Relaxed structures: bilayer PtS2

The layers stand free in vacuum.

The bilayer (2 Pt and 4 S atoms), relaxed in r2SCAN+rVV10:
6
Lattice="3.5359 0 0 -1.768 3.0622 0 0 0 22.68" pbc="T T F"
S 1.768 1.021 7.496
Pt 0 0 8.742
S 0 2.041 9.971
S 1.768 1.021 12.709
Pt 0 0 13.938
S 0 2.041 15.184

One layer alone (1 Pt and 2 S atoms), relaxed in r2SCAN+rVV10:
3
Lattice="3.5359 0 0 -1.768 3.0622 0 0 0 22.68" pbc="T T F"
S 1.768 1.021 12.705
Pt 0 0 13.944
S 0 2.041 15.183
